Relaxed structures: ZnGaAsS

In ZnGaAsS, a fraction x of the As atoms was replaced by Sb. Every composition used one cell of 12 atoms with 3 of these sites, and the atoms and the lattice relaxed.

Zn3Ga3SbAs2S3 (Cm), relaxed in PBEsol:
{"group": "Cm", "cell": {"a": 6.876, "b": 11.914, "c": 6.833, "beta": 109.55}, "sites": [["As", "4b", 0.3729, 0.1657, 0.6197], ["Ga", "2a", 0.4808, 0, 0.4846], ["Ga", "4b", 0.0027, 0.1757, 0.4864], ["S", "2a", 0.3735, 0, 0.1213], ["S", "4b", 0.3743, 0.3305, 0.1223], ["Sb", "2a", 0.3748, 0.5, 0.6227], ["Zn", "2a", 0.0053, 0, 0.0199], ["Zn", "4b", 0.0001, 0.3337, 0.999]]}

Zn3Ga3SbAs2S3 (Cm), relaxed in r2SCAN+D3(BJ)-ATM:
{"group": "Cm", "cell": {"a": 6.879, "b": 11.92, "c": 6.836, "beta": 109.55}, "sites": [["As", "4b", 0.3726, 0.1658, 0.6185], ["Ga", "2a", 0.481, 0, 0.4853], ["Ga", "4b", 0.0029, 0.1756, 0.4871], ["S", "2a", 0.374, 0, 0.1226], ["S", "4b", 0.3747, 0.3303, 0.1235], ["Sb", "2a", 0.3746, 0.5, 0.6221], ["Zn", "2a", 0.0051, 0, 0.0194], ["Zn", "4b", 0.4997, 0.1662, 0.9979]]}

Zn3Ga3Sb2AsS3 (Cm), relaxed in PBEsol:
{"group": "Cm", "cell": {"a": 6.987, "b": 12.107, "c": 6.923, "beta": 109.6}, "sites": [["As", "2a", 0.2941, 0.5, 0.3806], ["Ga", "2a", 0.1586, 0, 0.5179], ["Ga", "4b", 0.1804, 0.3423, 0.5201], ["S", "2a", 0.2917, 0, 0.8776], ["S", "4b", 0.2929, 0.3362, 0.8787], ["Sb", "4b", 0.2926, 0.1678, 0.3779], ["Zn", "2a", 0.1673, 0.5, 0.0025], ["Zn", "4b", 0.161, 0.167, 0.9824]]}

Zn3Ga3Sb2AsS3 (Cm), relaxed in r2SCAN+D3(BJ)-ATM:
{"group": "Cm", "cell": {"a": 6.994, "b": 12.119, "c": 6.927, "beta": 109.61}, "sites": [["As", "2a", 0.2944, 0.5, 0.382], ["Ga", "2a", 0.1582, 0, 0.5173], ["Ga", "4b", 0.1801, 0.3423, 0.5194], ["S", "2a", 0.2914, 0, 0.8765], ["S", "4b", 0.2927, 0.3364, 0.8774], ["Sb", "4b", 0.2927, 0.1677, 0.3786], ["Zn", "2a", 0.1678, 0.5, 0.0038], ["Zn", "4b", 0.1614, 0.167, 0.9831]]}

ZnGaSbS (Cm), relaxed in r2SCAN:
{"group": "Cm", "cell": {"a": 7.142, "b": 4.124, "c": 7.05, "beta": 109.73}, "sites": [["Ga", "2a", 0.008, 0.5, 0.5238], ["S", "2a", 0.1256, 0.5, 0.8767], ["Sb", "2a", 0.1265, 0, 0.3793], ["Zn", "2a", 0.4952, 0.5, 0.9858]]}

ZnGaSbS (Cm), relaxed in PBEsol:
{"group": "Cm", "cell": {"a": 7.096, "b": 4.098, "c": 7.021, "beta": 109.67}, "sites": [["Ga", "2a", 0.0085, 0.5, 0.5253], ["S", "2a", 0.1262, 0.5, 0.8786], ["Sb", "2a", 0.1259, 0, 0.3777], ["Zn", "2a", 0.4946, 0.5, 0.9841]]}

ZnGaSbS (started in Cm), relaxed in r2SCAN+D3(BJ)-ATM:
{"group": "R3m", "cell": {"a": 4.106, "c": 19.83}, "sites": [["Ga", "3a", 0, 0, 0.4919], ["S", "3a", 0, 0, 0.3742], ["Sb", "3a", 0, 0, 0.8737], ["Zn", "3a", 0, 0, 0.0049]]}
